Relaxed structures: Fm-3m SrF2(110) on Ia-3 La2O3(110)

4 cells of SrF2(110) on 1 of La2O3(110), with [1-11] along [1-1-1]; the film is strained by −1.8% and −1.8% in the plane and +1.7% along its normal. The learned potential PET-MAD placed the film on the substrate, for up to three pairs of terminations. DFT then relaxed up to 6 Å on each side of the interface, with the rest of the substrate held and the rest of the film rigid, and the same atoms of each slab alone.

The interface (72 F, 40 La, 60 O and 36 Sr atoms), relaxed in r2SCAN+rVV10:
208
Lattice="9.8162 0 0 -3.2721 9.2548 0 0 0 50.4" pbc="T T F"
La 4.711 0.272 6.834
O 4.1 2.507 6.846
O 0.89 4.561 6.778
O 7.115 6.402 6.978
La 4.948 6.988 7.039
La 1.665 2.4 7.066
O 2.652 7.501 7.058
La -1.365 4.477 7.225
O -0.659 2.122 7.315
O 2.568 0.045 7.389
La 1.816 5.771 8.555
O 5.628 8.332 8.721
O 5.627 0.937 8.808
O 4.325 5.663 8.761
La -1.796 7.83 8.844
La 4.753 3.272 8.941
O 7.13 3.611 9.037
O -0.551 5.779 9.038
O 2.262 3.368 9.086
La 8.031 1.32 9.152
O -0.788 9.168 10.636
O 2.236 6.903 10.701
La 4.723 7.082 10.733
La 4.898 0.006 10.939
O -0.532 2.456 10.859
La -1.616 4.638 10.939
O 7.094 6.813 10.989
La 1.826 2.185 11.149
O 4.312 2.358 11.149
O 7.343 0.053 11.232
La -1.45 7.966 12.69
O 7.095 3.458 12.761
O 4.314 5.945 12.776
La 8.367 1.421 12.919
O -0.551 5.642 12.851
La 1.822 6.048 12.919
O 2.231 3.675 12.986
O 0.895 0.901 13.076
La 4.722 3.602 13.147
O 0.895 8.362 13.061
O 4.167 9.246 14.622
La 7.994 4.759 14.694
O -2.488 7.166 14.712
O 4.056 2.019 14.833
La 1.636 2.314 14.922
La 4.908 6.941 14.922
O -0.784 2.609 15.012
O 2.488 6.716 15.133
O 5.649 4.636 15.223
La 1.822 9.123 15.151
La 8.367 1.025 16.698
O 2.377 3.726 16.769
O -0.895 5.52 16.783
O 1.041 0.953 16.858
La 4.722 3.207 16.926
La -1.823 7.834 16.926
O 0.551 8.241 16.994
O 5.993 1.169 17.083
O 5.503 7.937 17.069
La 1.45 5.916 17.154
O 5.76 4.558 18.63
O 8.775 2.271 18.719
La 1.45 2.446 18.701
O 2.721 7.071 18.84
La 4.908 0 18.93
La -1.636 4.627 18.93
O 3.823 2.184 19.019
O -2.231 6.984 19.14
O 0.784 4.697 19.23
La 5.095 6.809 19.158
La 5.108 3.338 20.708
O 1.056 1.285 20.756
O 0.542 8.089 20.78
O 6.005 0.996 20.875
La 8.374 1.401 20.908
La 1.819 6.055 20.95
O 5.492 8.294 20.999
O 7.455 3.733 21.065
O 4.155 5.523 21.092
La -1.837 8.218 21.142
La 4.726 0.124 22.732
O 4.12 2.546 22.732
O 0.926 4.61 22.673
La 1.691 2.325 22.894
O 7.299 6.657 22.859
La 4.848 6.918 22.98
O 9.069 2.022 23.13
O 2.443 7.232 23.064
La -1.442 4.492 23.152
O 2.381 0.006 23.26
La 1.769 5.544 24.783
O 4.207 5.537 24.784
La -1.834 7.837 24.843
O 5.676 8.303 24.834
O 5.628 0.884 24.85
O 7.178 3.482 24.88
La 7.918 1.199 25.011
O 2.281 3.226 24.99
La 4.771 3.279 24.957
O -0.599 5.906 24.992
F -0.871 9.201 26.812
F -0.764 2.19 26.95
Sr 8.179 4.61 26.937
F 2.329 6.936 26.858
Sr 4.845 6.88 26.863
Sr 4.906 0.005 27.07
Sr 1.682 2.344 27.144
F 0.853 4.596 27.12
F 5.682 4.559 27.105
F 7.29 6.908 27.064
F 4.113 2.284 27.151
F 4.047 9.244 27.154
F 0.841 1.136 29.127
F 5.711 1.135 29.136
Sr 8.187 1.123 29.145
F 7.421 3.445 29.088
F -0.846 5.761 29.099
Sr 1.616 5.789 29.095
F 4.056 5.823 29.063
Sr -1.675 8.055 29.092
F 0.79 8.116 29.085
F 5.702 8.059 29.096
F 2.471 3.46 29.168
Sr 4.943 3.496 29.151
F 7.365 0.004 31.191
Sr 1.642 2.301 31.199
F 4.104 2.318 31.201
F 8.996 2.285 31.191
Sr -1.627 4.618 31.167
F 0.83 4.637 31.175
F 5.724 4.617 31.188
F -2.448 6.947 31.174
F 2.429 6.923 31.173
Sr 4.897 6.935 31.157
F -0.837 9.219 31.17
Sr 1.623 9.245 31.186
F 5.713 1.131 33.251
Sr 8.178 1.146 33.251
F 0.826 1.162 33.25
F 2.441 3.444 33.251
Sr 4.906 3.459 33.251
F 7.37 3.476 33.25
F -0.831 5.758 33.251
Sr 1.634 5.773 33.251
F 4.098 5.79 33.25
Sr -1.638 8.087 33.251
F 0.826 8.104 33.25
F 5.713 8.072 33.251
F 7.37 0.006 35.327
Sr 1.634 2.303 35.327
F 4.098 2.319 35.327
F 8.985 2.288 35.327
F 0.826 4.633 35.327
F 5.713 4.601 35.327
Sr 8.178 4.616 35.327
F -2.446 6.947 35.327
F 2.441 6.915 35.327
Sr 4.906 6.93 35.327
F -0.831 9.229 35.327
Sr 1.634 9.244 35.327
F 5.713 1.131 37.403
Sr 8.178 1.146 37.403
F 0.826 1.162 37.403
F 2.441 3.444 37.403
Sr 4.906 3.459 37.403
F 7.37 3.476 37.403
F -0.831 5.758 37.403
Sr 1.634 5.773 37.403
F 4.098 5.79 37.403
Sr -1.638 8.087 37.403
F 0.826 8.104 37.403
F 5.713 8.072 37.403
F 7.374 0.009 39.488
Sr 1.633 2.303 39.458
F 4.101 2.323 39.488
F 8.983 2.284 39.49
F 0.829 4.637 39.488
F 5.711 4.598 39.49
Sr 8.177 4.617 39.458
F 2.439 6.912 39.49
Sr 4.905 6.93 39.458
F -2.443 6.95 39.488
F -0.833 9.226 39.49
Sr 1.633 9.244 39.458
F 5.714 1.131 41.528
F 0.827 1.161 41.53
F 2.442 3.444 41.528
F 7.371 3.475 41.53
F -0.83 5.758 41.528
F 4.099 5.788 41.53
F 0.827 8.102 41.53
F 5.714 8.072 41.528
Sr 8.178 1.145 41.61
Sr 4.906 3.459 41.61
Sr 1.634 5.772 41.61
Sr -1.638 8.086 41.61
Sr 1.635 2.302 43.483
Sr 8.179 4.616 43.483
Sr 4.907 6.929 43.483
Sr 1.635 9.243 43.483
F 2.485 0.034 43.618
F -0.787 2.347 43.618
F 4.058 2.259 43.612
F 0.786 4.572 43.612
F 5.757 4.661 43.618
F 7.33 6.886 43.612
F 2.485 6.975 43.618
F 4.058 9.2 43.612

The strained slab of Fm-3m SrF2(110) alone (72 F and 36 Sr atoms), relaxed in r2SCAN+rVV10:
108
Lattice="9.8162 0 0 -3.2721 9.2548 0 0 0 30.24" pbc="T T F"
F 2.485 0.028 6.828
F -0.785 2.343 6.829
F 4.058 2.254 6.83
F 0.786 4.566 6.834
F 5.757 4.655 6.828
F 7.33 6.881 6.831
F 2.487 6.97 6.828
F 4.058 9.194 6.832
Sr 1.637 2.298 6.964
Sr 8.18 4.612 6.965
Sr 4.908 6.925 6.964
Sr 1.636 9.239 6.964
Sr 8.18 1.141 8.832
Sr 4.907 3.455 8.833
Sr 1.635 5.769 8.834
Sr -1.637 8.083 8.833
F 5.717 1.128 8.918
F 0.828 1.158 8.916
F 2.445 3.442 8.918
F 7.373 3.47 8.918
F -0.828 5.755 8.918
F 4.1 5.785 8.917
F 0.828 8.099 8.917
F 5.716 8.068 8.917
F 7.373 0.003 10.96
Sr 1.635 2.297 10.989
F 4.102 2.317 10.959
F 8.984 2.28 10.959
F 0.83 4.63 10.96
F 5.712 4.593 10.959
Sr 8.179 4.611 10.99
F -2.443 6.944 10.96
F 2.44 6.907 10.959
Sr 4.907 6.925 10.989
F -0.832 9.22 10.959
Sr 1.635 9.239 10.989
F 5.714 1.126 13.044
Sr 8.179 1.141 13.044
F 0.827 1.158 13.044
F 2.442 3.439 13.044
Sr 4.907 3.454 13.044
F 7.371 3.471 13.044
F -0.83 5.753 13.044
Sr 1.635 5.768 13.044
F 4.099 5.785 13.044
Sr -1.637 8.082 13.044
F 0.827 8.099 13.044
F 5.714 8.067 13.044
F 7.371 0.001 15.12
Sr 1.635 2.298 15.12
F 4.099 2.314 15.12
F 8.986 2.283 15.12
F 0.827 4.628 15.12
F 5.714 4.596 15.12
Sr 8.179 4.611 15.12
F -2.445 6.942 15.12
F 2.442 6.91 15.12
Sr 4.907 6.925 15.12
F -0.83 9.224 15.12
Sr 1.635 9.239 15.12
F 5.714 1.126 17.197
Sr 8.179 1.141 17.196
F 0.827 1.158 17.196
F 2.442 3.439 17.197
Sr 4.907 3.454 17.196
F 7.371 3.471 17.196
F -0.83 5.753 17.197
Sr 1.635 5.768 17.196
F 4.099 5.785 17.196
Sr -1.637 8.082 17.196
F 0.827 8.099 17.196
F 5.714 8.067 17.197
F 7.375 0.004 19.282
Sr 1.635 2.298 19.252
F 4.103 2.318 19.282
F 8.984 2.28 19.284
F 0.831 4.632 19.282
F 5.712 4.593 19.284
Sr 8.179 4.612 19.252
F -2.442 6.945 19.282
F 2.44 6.907 19.284
Sr 4.907 6.925 19.252
F -0.832 9.221 19.284
Sr 1.635 9.239 19.252
F 5.716 1.126 21.322
F 0.828 1.156 21.323
F 2.443 3.439 21.322
F 7.372 3.47 21.323
F -0.829 5.753 21.322
F 4.1 5.784 21.323
F 0.828 8.097 21.323
F 5.716 8.067 21.322
Sr 8.179 1.14 21.404
Sr 4.907 3.454 21.404
Sr 1.635 5.768 21.404
Sr -1.637 8.081 21.404
Sr 1.636 2.297 23.277
Sr 8.18 4.611 23.277
Sr 4.908 6.925 23.277
Sr 1.636 9.238 23.277
F 2.486 0.029 23.412
F -0.786 2.342 23.412
F 4.059 2.254 23.405
F 0.787 4.568 23.405
F 5.759 4.656 23.412
F 7.331 6.881 23.405
F 2.486 6.97 23.412
F 4.059 9.195 23.405
